Relaxed point defects in Sc2C (P-3m1)

Each is one defect in a periodic cell, named by the atoms that it adds and removes. Nearby atoms may have rearranged, and its site needn't be the most stable one. Unless it was free, the lattice is the bulk crystal's, which may come from another functional.

Ti in place of one Sc atom (C18Sc35Ti, net moment 0.5 μB), relaxed in r2SCAN:
54
Lattice="5.0069 -8.6723 0 -10.0139 0 0 -15.0208 8.6723 -11.2229" pbc="T T T"
C -16.686 -0.002 -11.218
C -13.356 -0.002 -11.218
C -20.028 0.092 -11.185
C -21.617 2.845 -11.185
C -18.438 2.845 -11.185
C -15.021 2.888 -11.204
C -20.028 5.786 -11.218
C -16.692 5.783 -11.204
C -13.35 5.783 -11.204
Ti -20.028 1.927 -10.183
Sc -18.357 -0.938 -9.982
Sc -11.684 -0.938 -9.982
Sc -16.712 1.913 -9.982
Sc -13.33 1.913 -9.982
Sc -21.674 4.806 -9.982
Sc -18.382 4.806 -9.982
Sc -15.021 4.818 -9.972
Sc -20.028 7.709 -9.991
Sc -11.68 0.965 -6.86
Sc -8.347 0.965 -6.86
Sc -10.014 3.851 -6.86
Sc -13.35 -1.928 -6.837
Sc -10.014 -1.934 -6.834
Sc -6.678 -1.928 -6.837
Sc -15.021 0.966 -6.837
Sc -16.684 3.858 -6.834
Sc -13.357 3.858 -6.834
C -11.682 -2.891 -5.601
C -8.346 -2.891 -5.601
C -5.007 -2.893 -5.613
C -13.35 0.001 -5.613
C -10.014 0.003 -5.63
C -6.678 0.001 -5.613
C -15.021 2.892 -5.601
C -11.68 2.889 -5.63
C -8.348 2.889 -5.63
Sc -10.014 -3.854 -4.373
Sc -6.672 -3.86 -4.387
Sc -3.342 -3.86 -4.387
Sc -11.68 -0.958 -4.387
Sc -8.348 -0.958 -4.387
Sc -5.007 -0.964 -4.39
Sc -13.345 1.927 -4.387
Sc -10.014 1.927 -4.398
Sc -6.682 1.927 -4.387
Sc -5.007 -4.793 -1.262
Sc -8.323 0.951 -1.262
Sc -1.691 0.951 -1.262
Sc 0 -7.698 -1.217
Sc -1.67 -4.818 -1.205
Sc 1.67 -4.818 -1.205
Sc -6.685 -1.933 -1.217
Sc -3.329 -1.933 -1.217
Sc 0 -1.926 -1.205
